Relaxed crystal structures

TmFe2Si2 (I4/mmm), relaxed in PBE:
{"group": "I4/mmm", "cell": {"a": 3.911, "c": 9.564}, "sites": [["Tm", "2a", 0, 0, 0], ["Fe", "4d", 0, 0.5, 0.25], ["Si", "4e", 0, 0, 0.3695]]}

CsFe2As2 (I4/mmm), relaxed in PBE:
{"group": "I4/mmm", "cell": {"a": 3.918, "c": 15.278}, "sites": [["Cs", "2a", 0, 0, 0], ["Fe", "4d", 0, 0.5, 0.25], ["As", "4e", 0, 0, 0.3391]]}

LiFePt2 (P4/mmm), relaxed in PBE:
{"group": "P4/mmm", "cell": {"a": 3.991, "c": 3.438}, "sites": [["Fe", "1a", 0, 0, 0], ["Li", "1c", 0.5, 0.5, 0], ["Pt", "2e", 0, 0.5, 0.5]]}

KCaFe4As4 (P4/mmm), relaxed in PBE:
{"group": "P4/mmm", "cell": {"a": 3.858, "c": 12.659}, "sites": [["Ca", "1a", 0, 0, 0], ["K", "1d", 0.5, 0.5, 0.5], ["Fe", "4i", 0, 0.5, 0.2276], ["As", "2h", 0.5, 0.5, 0.123], ["As", "2g", 0, 0, 0.3345]]}
